Relaxed structures: In0.1875Al0.8125As0.375Sb0.625/GaAs0.0625Sb0.9375 on GaAs0.0625Sb0.9375(001)

Each layer is strained to the substrate's lattice, and an alloy is one quasirandom cell.

Bulk In0.1875Al0.8125As0.375Sb0.625, strained in its (001) plane (13 Al, 6 As, 3 In and 10 Sb atoms), relaxed in r2SCAN+rVV10:
32
Lattice="8.5984 0 0 0 8.5984 0 0 0 12.0138" pbc="T T T"
In 4.226 4.279 0.681
Al 4.298 0.009 0.763
Al 0.114 4.273 0.833
Al 0.001 0.013 0.925
As 2.169 0.001 2.176
As 6.428 0.011 2.176
As 2.102 4.298 2.278
Sb 6.512 4.292 2.309
Al 2.131 2.121 3.555
Al 2.131 6.479 3.557
Al 6.461 1.991 3.659
Al 6.463 6.611 3.664
Sb 4.269 2.03 5.097
Sb 4.261 6.579 5.119
Sb 0.021 2.108 5.202
Sb 0.034 6.498 5.227
In 4.325 4.295 6.669
Al 8.576 4.289 6.744
Al 0.114 0.021 6.843
Al 4.189 0.021 6.797
As 2.175 0.099 8.224
Sb 6.429 0.001 8.281
Sb 2.107 4.209 8.313
Sb 6.488 4.303 8.406
Al 2.239 2.006 9.795
In 2.214 6.576 9.79
Al 6.355 2.106 9.902
Al 6.353 6.495 9.907
As 4.264 2.011 11.258
Sb 0.034 2.1 11.323
As 4.349 6.575 11.34
Sb 8.543 6.48 11.407

A superlattice of the two layers (20 Al, 11 As, 24 Ga, 4 In and 37 Sb atoms), relaxed in r2SCAN:
96
Lattice="8.5984 0 0 0 8.5984 0 0 0 36.2745" pbc="T T T"
Al 0.128 4.306 0.733
In 4.185 4.305 0.732
Al 0.012 8.596 0.8
Al 4.284 8.596 0.852
As 6.478 8.589 2.148
As 2.115 0 2.18
As 2.045 4.305 2.285
Sb 6.542 4.314 2.256
Al 6.49 2.001 3.609
Al 2.093 2.126 3.554
Al 2.094 6.48 3.564
Al 6.492 6.606 3.656
Sb 4.279 2.03 5.044
Sb 4.263 6.581 5.084
Sb 0.006 2.111 5.215
Sb 0.028 6.498 5.256
In 4.333 4.291 6.642
Al 4.195 0.027 6.767
Al 8.573 4.287 6.759
Al 0.111 0.026 6.853
As 2.185 0.101 8.214
Sb 6.422 0.002 8.278
Sb 2.117 4.205 8.306
Sb 6.482 4.303 8.41
Al 2.24 2.003 9.794
In 2.211 6.575 9.788
Al 6.355 2.103 9.902
Al 6.354 6.498 9.909
As 4.266 2.009 11.251
Sb 0.033 2.091 11.332
As 4.35 6.575 11.337
Sb 8.54 6.487 11.424
In 4.234 4.274 12.689
Al 4.302 0.011 12.77
Al 0.112 4.268 12.855
Al 0 0.016 12.975
As 2.199 0.001 14.201
As 6.402 0.019 14.219
As 2.112 4.293 14.283
Sb 6.508 4.278 14.337
Al 2.163 2.124 15.573
Al 2.162 6.469 15.565
Al 6.43 1.993 15.721
Al 6.432 6.602 15.683
Sb 0.045 2.088 17.186
Sb 4.249 2.107 17.214
Sb 0.038 6.507 17.171
Sb 4.257 6.488 17.196
Ga 0.004 4.301 18.642
Ga 4.295 4.302 18.674
Ga 0.127 8.593 18.803
Ga 4.171 8.593 18.806
Sb 2.141 4.302 20.198
Sb 6.457 4.3 20.192
Sb 6.45 8.595 20.21
As 2.148 8.593 20.266
Ga 2.146 2.068 21.669
Ga 6.452 2.147 21.729
Ga 6.452 6.449 21.733
Ga 2.145 6.529 21.676
Sb 0.012 2.135 23.245
Sb 4.287 2.137 23.236
Sb 0.011 6.462 23.249
Sb 4.288 6.46 23.24
Ga 0 0 24.798
Ga 4.3 0 24.789
Ga 0.011 4.298 24.773
Ga 4.29 4.298 24.767
Sb 2.153 0 26.328
Sb 6.447 0 26.326
Sb 2.154 4.299 26.315
Sb 6.446 4.299 26.322
Ga 6.447 2.138 27.872
Ga 2.154 2.157 27.854
Ga 2.154 6.442 27.854
Ga 6.447 6.46 27.872
Sb 0.015 2.147 29.396
Sb 4.287 2.14 29.408
Sb 0.015 6.453 29.397
Sb 4.287 6.46 29.409
Ga 0.091 0.001 30.947
Ga 0.002 4.299 30.923
Ga 4.298 4.299 30.922
Ga 4.215 0.001 30.978
As 2.135 0.003 32.377
Sb 6.471 0.002 32.423
Sb 2.153 4.299 32.451
Sb 6.448 4.3 32.462
Ga 2.135 6.585 33.849
Ga 2.135 2.017 33.855
Ga 6.469 2.131 33.978
Ga 6.469 6.47 33.974
Sb 4.265 2.026 35.426
Sb 4.263 6.576 35.417
Sb 0.043 2.123 35.484
Sb 0.046 6.479 35.476
